Relaxed structures: Fm-3m GeTe(100) on Pbca PdSe2(001)

2 cells of GeTe(100) on 1 of PdSe2(001), with [010] along [100]; the film is strained by −0.7% and −2.8% in the plane and +0.1% along its normal. The learned potential PET-MAD placed the film on the substrate, for up to three pairs of terminations. DFT then relaxed up to 6 Å on each side of the interface, with the rest of the substrate held and the rest of the film rigid, and the same atoms of each slab alone.

The strained slab of Fm-3m GeTe(100) alone (16 Ge and 16 Te atoms), relaxed in r2SCAN+rVV10:
32
Lattice="5.7768 0 0 0 5.9009 0 0 0 34.56" pbc="T T F"
Te 3.035 2.104 6.843
Te 0.145 5.055 6.843
Ge 0.052 2.303 7.053
Ge 2.94 5.253 7.053
Ge 2.97 2.246 9.685
Ge 0.082 5.197 9.685
Te 0.146 2.108 9.811
Te 3.034 5.059 9.811
Ge 0.122 2.162 12.815
Te 3.011 2.162 12.815
Te 0.122 5.112 12.815
Ge 3.011 5.112 12.815
Te 0.122 2.162 15.791
Ge 3.011 2.162 15.791
Ge 0.122 5.112 15.791
Te 3.011 5.112 15.791
Ge 0.122 2.162 18.768
Te 3.011 2.162 18.768
Te 0.122 5.112 18.768
Ge 3.011 5.112 18.768
Te 0.122 2.162 21.744
Ge 3.011 2.162 21.744
Ge 0.122 5.112 21.744
Te 3.011 5.112 21.744
Te 3.046 2.096 24.742
Te 0.157 5.046 24.742
Ge 0.087 2.221 24.864
Ge 2.976 5.172 24.864
Ge 2.939 2.297 27.52
Ge 0.051 5.248 27.52
Te 0.16 2.079 27.727
Te 3.049 5.029 27.727
